Relaxed crystal structures

Cd3MnTe4 (Pmm2), relaxed in r2SCAN+rVV10:
{"group": "Pmm2", "cell": {"a": 4.568, "b": 9.134, "c": 6.447}, "sites": [["Cd", "1a", 0, 0, 0], ["Cd", "2h", 0.5, 0.2545, 0.4976], ["Mn", "1b", 0, 0.5, 0.9947], ["Te", "1c", 0.5, 0, 0.744], ["Te", "1d", 0.5, 0.5, 0.7642], ["Te", "2g", 0, 0.2581, 0.241]]}

CdMnTe2 (Pmc21), relaxed in r2SCAN+rVV10:
{"group": "Pmc2_1", "cell": {"a": 4.515, "b": 7.804, "c": 7.421}, "sites": [["Cd", "2a", 0, 0.3316, 0], ["Mn", "2b", 0.5, 0.8341, -0.0019], ["Te", "2a", 0, 0.3249, 0.3808], ["Te", "2b", 0.5, 0.8424, 0.3636]]}

CdCoTe2 (Pmc21), relaxed in r2SCAN+rVV10:
{"group": "Pmc2_1", "cell": {"a": 4.366, "b": 7.603, "c": 7.241}, "sites": [["Cd", "2a", 0, 0.327, 0], ["Co", "2b", 0.5, 0.8359, -0.0071], ["Te", "2a", 0, 0.3173, 0.3889], ["Te", "2b", 0.5, 0.8557, 0.3482]]}

Cd2Mn3Te5 (R3m), relaxed in r2SCAN+rVV10:
{"group": "R3m", "cell": {"a": 4.182, "c": 50.827}, "sites": [["Cd", "3a", 0, 0, 0.0357], ["Cd", "3a", 0, 0, 0.106], ["Mn", "3a", 0, 0, 0.1737], ["Mn", "3a", 0, 0, 0.2376], ["Mn", "3a", 0, 0, 0.3015], ["Te", "3a", 0, 0, 0.6667], ["Te", "3a", 0, 0, 0.8084], ["Te", "3a", 0, 0, 0.9362], ["Te", "3a", 0, 0, 0.4043], ["Te", "3a", 0, 0, 0.5391]]}

CdTe (P63/mmc), relaxed in r2SCAN+rVV10:
{"group": "P6_3/mmc", "cell": {"a": 4.277, "c": 7.052}, "sites": [["Cd", "2a", 0, 0, 0], ["Te", "2c", "1/3", "2/3", 0.25]]}

Mn3Cd3As2Te3 (Imm2), relaxed in r2SCAN+rVV10:
{"group": "Imm2", "cell": {"a": 4.361, "b": 4.361, "c": 32.559}, "sites": [["Mn", "2b", 0, 0.5, 0], ["Mn", "2b", 0, 0.5, 0.4999], ["Mn", "2b", 0, 0.5, 0.6963], ["Cd", "2b", 0, 0.5, 0.093], ["Cd", "2b", 0, 0.5, 0.2999], ["Cd", "2b", 0, 0.5, 0.9069], ["As", "2a", 0, 0, 0.042], ["As", "2a", 0, 0, 0.4579], ["Te", "2a", 0, 0, 0.6469], ["Te", "2a", 0, 0, 0.2458], ["Te", "2a", 0, 0, 0.8534]]}

LiCd2FeTe4 (Pm), relaxed in r2SCAN+rVV10:
{"group": "Pm", "cell": {"a": 7.901, "b": 4.45, "c": 7.664, "beta": 110.92}, "sites": [["Fe", "1a", 0, 0, 0], ["Li", "1b", 0.4921, 0.5, -0.0316], ["Cd", "1a", 0.5268, 0, 0.5106], ["Cd", "1b", -0.0196, 0.5, 0.4903], ["Te", "1b", 0.114, 0.5, 0.8915], ["Te", "1a", 0.658, 0, 0.8988], ["Te", "1b", 0.6092, 0.5, 0.3421], ["Te", "1a", 0.133, 0, 0.3668]]}

CdFeTe2 (Pmc21), relaxed in r2SCAN+rVV10:
{"group": "Pmc2_1", "cell": {"a": 4.481, "b": 7.58, "c": 7.329}, "sites": [["Cd", "2a", 0, 0.3337, 0], ["Fe", "2b", 0.5, 0.8382, -0.0061], ["Te", "2a", 0, 0.3113, 0.3847], ["Te", "2b", 0.5, 0.8433, 0.3526]]}

Mn2Cd4Sb2Te3 (P3m1), relaxed in r2SCAN+rVV10:
{"group": "P3m1", "cell": {"a": 4.561, "c": 19.04}, "sites": [["Sb", "1a", 0, 0, 0], ["Mn", "1b", "1/3", "2/3", 0.0438], ["Mn", "1a", 0, 0, 0.137], ["Sb", "1b", "1/3", "2/3", 0.1916], ["Cd", "1c", "2/3", "1/3", 0.254], ["Te", "1c", "2/3", "1/3", 0.4002], ["Cd", "1a", 0, 0, 0.4528], ["Te", "1a", 0, 0, 0.5996], ["Cd", "1b", "1/3", "2/3", 0.6527], ["Te", "1b", "1/3", "2/3", 0.7997], ["Cd", "1a", 0, 0, 0.8529]]}

Cd2Mn3Te5 (Cm), relaxed in r2SCAN+rVV10:
{"group": "Cm", "cell": {"a": 7.885, "b": 4.144, "c": 18.056, "beta": 99.76}, "sites": [["Cd", "2a", 0, 0, 0], ["Cd", "2a", 0.2723, 0, 0.7787], ["Mn", "2a", 0.3394, 0, 0.1914], ["Mn", "2a", 0.4635, 0, 0.56], ["Mn", "2a", 0.5052, 0, 0.3744], ["Te", "2a", 0.0572, 0, 0.2624], ["Te", "2a", 0.175, 0, 0.6251], ["Te", "2a", 0.7204, 0, 0.077], ["Te", "2a", 0.8444, 0, 0.4449], ["Te", "2a", 0.9779, 0, 0.8469]]}
